Crystal record: Ba3Ag2Cd2As4 (P-3m1)

This crystal was modelled from Ba3Au2Zn2As4 (P-3m1; itself a constructed crystal) by replacing Zn by Cd, then replacing Au by Ag.

The geometry is from PBEsol (our DFT code, 420 eV cutoff) under symmetry constraints. Values from the hybrid HSE06 (our DFT code), the machine-learned potential MACE-MPA-0 and r2SCAN (our DFT code) follow a separate relaxation.

Computing times, on virtual CPUs of a shared AMD EPYC server
Method | k-points | One run
PBEsol (our DFT code) | 8×8×2 | 63 s on 1 CPU
r2SCAN (our DFT code) | 8×8×2 | 44 s on 1 CPU
MVS (VASP) | 8×8×2 | not given
B1WC (VASP) | 4×4×1 | not given
HSE06 (our DFT code) | 8×8×2 | 46 s on 8 CPUs
MACE-MPA-0 | n/a | under 1 s on 1 CPU
One run is the wall time to compute the 11-atom cell from scratch, at fixed geometry with those k-points, plus any analysis of its bands, orbitals and charges, which differs between methods. Semilocal runs correct the energies, forces and stresses of B1WC (VASP) for a coarse k-mesh, and a single run's time leaves them out.

Band gap (eV): PBEsol gives 0.00, HSE06 gives 0.34
Formation energy (eV/atom): PBEsol gives −0.735, HSE06 gives −0.858, MACE-MPA-0 gives −0.731, r2SCAN gives −0.887
Volume per atom (Å³): PBEsol gives 26.70, HSE06 gives 27.87, MACE-MPA-0 gives 28.32, r2SCAN gives 27.82
Bulk modulus (GPa): PBEsol gives 52, HSE06 gives 49, MACE-MPA-0 gives 45, r2SCAN gives 50
Harmonic-mean electron mass (m_e): HSE06 gives 0.136
Harmonic-mean hole mass (m_e): HSE06 gives 0.11

It has no band gap in PBEsol. MVS in the program VASP disagrees on the band gap, giving 0.67 eV. The hybrid B1WC in the program VASP disagrees on the band gap, giving 0.59 eV.

At 0 K, PBEsol finds no imaginary vibration at the zone centre.

The crystal is trigonal (P-3m1). Its primitive cell in POSCAR format:
Ba3Ag2Cd2As4
1.0
3.9314 2.2698 0
-3.9314 2.2698 0
0 0 16.4535
Cd As Ba Ag
2 4 3 2
Direct
0.3333 0.6667 0.5603
0.6667 0.3333 0.4397
0.3333 0.6667 0.3906
0.6667 0.3333 0.6094
0.3333 0.6667 0.8652
0.6667 0.3333 0.1348
0 0 0
0 0 0.2715
0 0 0.7285
0.3333 0.6667 0.1369
0.6667 0.3333 0.8631